Relaxed point defects in NbSnCo (F-43m)

Each is one defect in a periodic cell, named by the atoms that it adds and removes. Nearby atoms may have rearranged, and its site needn't be the most stable one. Unless it was free, the lattice is the bulk crystal's, which may come from another functional.

One interstitial H atom (Co4HNb4Sn4, net moment 0.5 μB), relaxed in r2SCAN with the lattice free:
13
Lattice="0 0 -5.917 5.9804 0.0306 0 5.9497 -5.9498 -5.917" pbc="T T T"
Sn 5.974 -5.912 -8.884
Nb 8.959 -5.876 -8.91
Co 4.474 -4.412 -7.434
Nb 5.958 -5.897 -5.909
Sn 9.008 -5.828 -5.943
Sn 5.92 -2.966 -5.943
Nb 2.989 -2.927 -5.909
H 1.499 -1.437 -5.821
Co 7.464 -4.397 -4.453
Co 4.489 -1.422 -4.453
Sn 2.973 -2.912 -2.967
Nb 5.968 -2.917 -2.993
Co 1.499 -1.437 -1.445
